Computed properties of KLaZr2O6 (C2/m)

This crystal was modelled from KLaTi2O6 (C2/m; itself a constructed crystal) by replacing Ti by Zr.

The geometry is from r2SCAN (VASP, 520 eV cutoff) under symmetry constraints. Single-point runs followed with the hybrid HSE06 (VASP). Values from PBEsol (VASP) follow a separate relaxation.

Computing times, on virtual CPUs of a shared AMD EPYC server
Method | k-points | One run
r2SCAN (VASP) | 5×5×5 | not given
r2SCAN (GPAW) | 5×5×5 | 71 min on 8 CPUs
PBEsol (VASP) | 5×5×5 | not given
TASK (VASP) | 5×5×5 | not given
HSE06 (VASP) | 3×3×3 | not given
HSE06+BSE (VASP) | 5×5×4 | not given
One run is the wall time to compute the 10-atom cell from scratch, at fixed geometry with those k-points, plus any analysis of its bands, orbitals and charges, which differs between methods. The time of a method with +BSE in its name includes its semilocal bands and screening, but not the run whose gap it borrows.

Band gap (eV): r2SCAN gives 4.27, HSE06 gives 5.27, PBEsol gives 3.83
Formation energy (eV/atom): r2SCAN gives −3.392, PBEsol gives −3.175
Volume per atom (Å³): r2SCAN gives 19.01, PBEsol gives 18.70
Harmonic-mean electron mass (m_e): r2SCAN gives 0.604, PBEsol gives 0.593
Harmonic-mean hole mass (m_e): r2SCAN gives 2.22, PBEsol gives 2.05

In r2SCAN the gap is direct; the valence edge is mainly O p. Excitons were added by the Bethe-Salpeter equation (HSE06+BSE, in VASP), on PBEsol bands moved rigidly to the gap of HSE06. The equation's k-mesh and limited bands can put its refractive index 5% off, or 10% near the absorption edge. HSE06's gap is often 1 to 3 eV too narrow in a wide-gap crystal, and about 1 eV in a thin film, which puts the excitons too low by as much, and an index up to 15% too high. In HSE06+BSE, the mean refractive index at 589 nm is 1.91.

At 0 K, the machine-learned potential SevenNet-l3i5+D3(BJ) finds it unstable, with imaginary vibration at the zone centre (down to 32i cm⁻¹).

data_KLaZr2O6
_symmetry_space_group_name_H-M 'C2/m'
_symmetry_Int_Tables_number 12
_cell_length_a 11.881
_cell_length_b 5.752
_cell_length_c 6.05
_cell_angle_alpha 90
_cell_angle_beta 113.15
_cell_angle_gamma 90
loop_
_atom_site_label
_atom_site_fract_x
_atom_site_fract_y
_atom_site_fract_z
O1 0.6346 0 0.297
O2 0.3599 0.2443 0.1759
K1 0 0 0
Zr1 0.725 0 0.0972
La1 0 0.5 0.5

K has 4 O at 2.73 Å; La has 6 O at 2.37 to 2.45 Å; Zr has 5 O at 1.91 to 2.10 Å.